Relaxed structures: Pnma GeS(100) on I4/mmm Tb2O2Te(101)

6 cells of GeS(100) on 4 of Tb2O2Te(101), with [021] along [13-1]; the film is strained by +4.2% and +2.9% in the plane and −1.9% along its normal. The learned potential PET-MAD placed the film on the substrate, for up to three pairs of terminations. DFT then relaxed up to 6 Å on each side of the interface, with the rest of the substrate held and the rest of the film rigid, and the same atoms of each slab alone.

The interface (60 Ge, 48 O, 60 S, 48 Tb and 24 Te atoms), relaxed in r2SCAN+rVV10:
240
Lattice="-5.8756 6.5192 0 -9.7927 -6.5192 0 0 0 60.48" pbc="T T F"
Tb -9.792 -4.946 6.964
O -11.751 -3.994 6.968
O -7.834 -3.994 6.968
Tb -11.75 1.574 6.964
Tb -7.833 1.574 6.964
Tb -3.916 1.574 6.964
O -9.792 2.525 6.968
O -5.875 2.525 6.968
Te -13.713 -0.761 7.934
Te -9.796 -0.761 7.934
Te -5.879 -0.761 7.934
Te -1.962 -0.761 7.934
O -9.793 -4.236 8.934
O -11.751 2.284 8.934
O -7.834 2.284 8.934
O -3.917 2.284 8.934
Tb -11.751 -3.194 9.124
Tb -7.834 -3.194 9.124
Tb -9.793 3.325 9.124
Tb -5.876 3.325 9.124
Tb -9.793 -5.868 10.47
Tb -11.751 0.651 10.47
Tb -7.834 0.651 10.47
Tb -3.917 0.651 10.47
O -7.834 -4.78 10.742
O -9.792 1.739 10.742
O -5.875 1.739 10.742
O -1.958 1.739 10.742
Te -13.71 -1.812 11.666
Te -9.793 -1.812 11.666
Te -5.876 -1.812 11.666
Te -7.834 4.707 11.666
O -9.793 -5.366 12.6
O -11.751 1.153 12.6
O -7.834 1.153 12.6
O -3.917 1.153 12.6
Tb -11.751 -4.32 12.93
Tb -7.834 -4.32 12.93
Tb -9.793 2.199 12.93
Tb -5.876 2.199 12.93
Tb -11.751 -0.481 14.139
Tb -7.834 -0.481 14.139
Tb -3.917 -0.481 14.139
Tb -5.876 6.038 14.139
O -13.71 0.565 14.468
O -9.793 0.565 14.468
O -5.876 0.565 14.468
O -1.959 0.565 14.468
Te -9.793 -2.989 15.402
Te -5.876 -2.989 15.402
Te -7.834 3.53 15.402
Te -3.917 3.53 15.402
O -11.751 -0.023 16.336
O -7.834 -0.023 16.336
O -3.917 -0.023 16.336
O -5.876 6.496 16.336
Tb -13.71 1.022 16.666
Tb -9.793 1.022 16.666
Tb -5.876 1.022 16.666
Tb -1.958 1.022 16.666
Tb -11.751 -1.657 17.875
Tb -7.834 -1.658 17.875
Tb -3.917 -1.657 17.875
Tb -5.876 4.862 17.875
O -13.71 -0.612 18.204
O -9.793 -0.612 18.204
O -5.876 -0.612 18.204
O -1.958 -0.612 18.204
Te -9.793 -4.166 19.139
Te -11.751 2.354 19.139
Te -7.834 2.354 19.139
Te -3.917 2.354 19.139
O -11.751 -1.2 20.073
O -7.834 -1.2 20.073
O -3.917 -1.2 20.073
O -5.876 5.319 20.073
Tb -13.71 -0.154 20.402
Tb -9.793 -0.154 20.402
Tb -5.876 -0.154 20.402
Tb -1.958 -0.154 20.402
Tb -11.751 -2.834 21.611
Tb -7.834 -2.834 21.611
Tb -9.793 3.685 21.611
Tb -5.876 3.685 21.611
O -13.71 -1.789 21.941
O -9.793 -1.789 21.941
O -5.876 -1.789 21.941
O -7.834 4.731 21.941
Te -9.779 -5.338 22.856
Te -11.727 1.183 22.906
Te -7.808 1.2 22.862
Te -3.903 1.167 22.917
O -11.763 -2.383 23.811
O -7.834 -2.37 23.809
O -3.907 -2.354 23.832
O -5.881 4.134 23.796
Tb -13.708 -1.309 24.147
Tb -9.807 -1.298 24.109
Tb -5.889 -1.292 24.096
Tb -1.94 -1.292 24.106
Tb -5.914 2.529 25.333
Tb -11.731 -4.016 25.383
Tb -7.827 -3.982 25.451
Tb -9.801 2.576 25.468
O -9.78 -2.936 25.618
O -5.881 -2.91 25.637
O -3.962 3.542 25.679
O -7.819 3.625 25.695
Te -0.036 0.005 26.578
Te -7.901 0.134 26.575
Te -11.807 0.014 26.672
Te -4.023 0.185 26.719
O -11.701 -3.381 27.48
O -7.833 -3.191 27.558
O -9.82 3.365 27.581
Tb -9.826 -2.284 27.69
Tb -5.915 -2.158 27.673
O -5.928 2.991 27.7
Tb -3.8 4.069 27.776
Tb -7.899 4.344 27.764
Ge -6.03 1.423 28.712
Ge -2.619 0.185 30.081
Ge -10.008 2.084 30.07
S -3.869 2.208 30.154
Ge -14.785 -0.811 30.282
S -7.873 3.163 30.29
Ge -7.798 -3.476 30.389
Ge -11.41 -1.945 30.422
S -10.217 -5.364 30.52
S -5.578 -2.419 30.476
S -9.109 -1.263 30.455
S -12.622 0.125 30.715
S -3.03 -0.485 32.345
S -6.591 0.493 32.313
S -5.351 4.772 32.411
S -10.096 1.61 32.519
Ge -4.045 2.678 32.537
S -11.564 -2.777 32.593
Ge -7.673 3.896 32.564
S -7.903 -3.782 32.754
Ge -5.33 -1.393 32.803
Ge -8.703 -0.39 32.843
Ge -10.133 -4.785 32.926
Ge -12.317 0.742 33.066
Ge -7.397 -2.176 35.328
Ge -10.988 -1.089 35.328
Ge -14.579 -0.003 35.328
Ge -2.501 1.084 35.328
Ge -6.091 2.17 35.328
Ge -9.682 3.257 35.328
S -9.646 -3.131 35.641
S -13.237 -2.045 35.641
S -4.75 0.128 35.641
S -8.341 1.215 35.641
S -11.931 2.301 35.641
S -7.035 5.561 35.641
S -7.195 -1.503 37.647
S -10.785 -0.417 37.647
S -14.376 0.67 37.647
S -2.298 1.756 37.647
S -5.889 2.843 37.647
S -9.479 3.929 37.647
Ge -9.843 -3.802 37.961
Ge -4.947 -0.543 37.961
Ge -8.537 0.544 37.961
Ge -12.128 1.63 37.961
Ge -3.641 3.804 37.961
Ge -7.231 4.89 37.961
Ge -7.701 -3.157 40.489
Ge -11.292 -2.071 40.489
Ge -2.804 0.103 40.489
Ge -6.395 1.189 40.489
Ge -9.986 2.276 40.489
Ge -5.09 5.535 40.489
S -10.349 -5.455 40.797
S -5.452 -2.196 40.797
S -9.043 -1.109 40.797
S -12.634 -0.023 40.797
S -4.147 2.15 40.797
S -7.737 3.237 40.797
S -7.897 -3.826 42.811
S -11.488 -2.74 42.811
S -3.001 -0.567 42.811
S -6.591 0.52 42.811
S -10.182 1.606 42.811
S -5.286 4.866 42.811
Ge -10.146 -4.788 43.12
Ge -5.25 -1.528 43.12
Ge -8.841 -0.442 43.12
Ge -12.431 0.645 43.12
Ge -3.944 2.818 43.12
Ge -7.535 3.905 43.12
Ge -7.397 -2.176 45.647
Ge -10.988 -1.089 45.647
Ge -14.579 -0.003 45.647
Ge -2.501 1.084 45.647
Ge -6.091 2.17 45.647
Ge -9.682 3.257 45.647
S -9.646 -3.131 45.96
S -13.237 -2.045 45.96
S -4.75 0.128 45.96
S -8.341 1.215 45.96
S -11.931 2.301 45.96
S -7.035 5.561 45.96
S -7.195 -1.503 47.967
S -10.785 -0.417 47.967
S -14.376 0.67 47.967
S -2.298 1.756 47.967
S -5.889 2.843 47.967
S -9.479 3.929 47.967
Ge -9.843 -3.802 48.28
Ge -4.947 -0.543 48.28
Ge -8.537 0.544 48.28
Ge -12.128 1.63 48.28
Ge -3.641 3.804 48.28
Ge -7.231 4.89 48.28
Ge -7.708 -3.267 50.892
Ge -11.299 -2.18 50.892
Ge -2.812 -0.007 50.892
Ge -6.402 1.079 50.892
Ge -9.993 2.166 50.892
Ge -5.096 5.425 50.892
S -10.354 -5.563 51.201
S -5.458 -2.304 51.201
S -9.049 -1.217 51.201
S -12.639 -0.13 51.201
S -4.152 2.043 51.201
S -7.743 3.129 51.201
S -7.913 -3.951 53.187
S -11.503 -2.865 53.187
S -3.016 -0.692 53.187
S -6.607 0.395 53.187
S -10.198 1.481 53.187
S -5.301 4.741 53.187
Ge -10.169 -4.918 53.496
Ge -5.273 -1.658 53.496
Ge -8.863 -0.572 53.496
Ge -12.454 0.515 53.496
Ge -3.967 2.688 53.496
Ge -7.558 3.774 53.496

The strained slab of Pnma GeS(100) alone (60 Ge and 60 S atoms), relaxed in r2SCAN+rVV10:
120
Lattice="-5.8756 6.5192 0 -9.7927 -6.5192 0 0 0 38.4" pbc="T T F"
Ge -7.689 -3.223 7.539
Ge -11.279 -2.138 7.536
Ge -2.792 0.035 7.537
Ge -6.383 1.123 7.538
Ge -9.973 2.209 7.537
Ge -5.077 5.469 7.538
S -10.334 -5.521 7.826
S -5.437 -2.263 7.827
S -9.028 -1.175 7.826
S -12.618 -0.09 7.828
S -4.131 2.083 7.828
S -7.722 3.17 7.826
S -7.882 -3.874 9.837
S -11.474 -2.787 9.835
S -2.987 -0.615 9.836
S -6.577 0.472 9.837
S -10.167 1.558 9.835
S -5.269 4.818 9.837
Ge -10.134 -4.837 10.134
Ge -5.238 -1.578 10.135
Ge -8.828 -0.492 10.135
Ge -12.418 0.595 10.136
Ge -3.932 2.767 10.136
Ge -7.521 3.855 10.134
Ge -7.368 -2.133 12.729
Ge -10.959 -1.047 12.729
Ge -14.55 0.04 12.729
Ge -2.472 1.126 12.729
Ge -6.062 2.213 12.729
Ge -9.653 3.299 12.729
S -9.617 -3.089 13.043
S -13.208 -2.002 13.043
S -4.721 0.171 13.043
S -8.312 1.257 13.043
S -11.902 2.344 13.043
S -7.006 5.603 13.043
S -7.166 -1.461 15.049
S -10.756 -0.374 15.049
S -14.347 0.712 15.049
S -2.269 1.799 15.049
S -5.86 2.885 15.049
S -9.451 3.972 15.049
Ge -9.814 -3.76 15.363
Ge -4.918 -0.5 15.363
Ge -8.508 0.586 15.363
Ge -12.099 1.673 15.363
Ge -3.612 3.846 15.363
Ge -7.203 4.933 15.363
Ge -7.672 -3.115 17.891
Ge -11.263 -2.028 17.891
Ge -2.776 0.145 17.891
Ge -6.366 1.232 17.891
Ge -9.957 2.318 17.891
Ge -5.061 5.578 17.891
S -10.32 -5.413 18.198
S -5.424 -2.153 18.198
S -9.014 -1.067 18.198
S -12.605 0.02 18.198
S -4.118 2.193 18.198
S -7.709 3.279 18.198
S -7.868 -3.784 20.213
S -11.459 -2.697 20.213
S -2.972 -0.524 20.213
S -6.562 0.562 20.213
S -10.153 1.649 20.213
S -5.257 4.909 20.213
Ge -10.117 -4.745 20.521
Ge -5.221 -1.486 20.521
Ge -8.812 -0.399 20.521
Ge -12.402 0.687 20.521
Ge -3.915 2.861 20.521
Ge -7.506 3.947 20.521
Ge -7.368 -2.133 23.049
Ge -10.959 -1.047 23.049
Ge -14.55 0.04 23.049
Ge -2.472 1.126 23.049
Ge -6.062 2.213 23.049
Ge -9.653 3.299 23.049
S -9.617 -3.089 23.362
S -13.208 -2.002 23.362
S -4.721 0.171 23.362
S -8.312 1.257 23.362
S -11.902 2.344 23.362
S -7.006 5.603 23.362
S -7.166 -1.461 25.368
S -10.756 -0.374 25.368
S -14.347 0.712 25.368
S -2.269 1.799 25.368
S -5.86 2.885 25.368
S -9.451 3.972 25.368
Ge -9.814 -3.76 25.682
Ge -4.918 -0.5 25.682
Ge -8.508 0.586 25.682
Ge -12.099 1.673 25.682
Ge -3.612 3.846 25.682
Ge -7.203 4.933 25.682
Ge -7.679 -3.224 28.293
Ge -11.27 -2.138 28.293
Ge -2.783 0.035 28.293
Ge -6.373 1.122 28.293
Ge -9.964 2.208 28.293
Ge -5.068 5.468 28.293
S -10.325 -5.521 28.602
S -5.429 -2.261 28.602
S -9.02 -1.175 28.602
S -12.611 -0.088 28.602
S -4.123 2.085 28.602
S -7.714 3.172 28.602
S -7.884 -3.909 30.588
S -11.475 -2.822 30.588
S -2.987 -0.649 30.588
S -6.578 0.437 30.588
S -10.169 1.524 30.588
S -5.273 4.783 30.588
Ge -10.14 -4.875 30.897
Ge -5.244 -1.616 30.897
Ge -8.835 -0.529 30.897
Ge -12.425 0.557 30.897
Ge -3.938 2.73 30.897
Ge -7.529 3.817 30.897
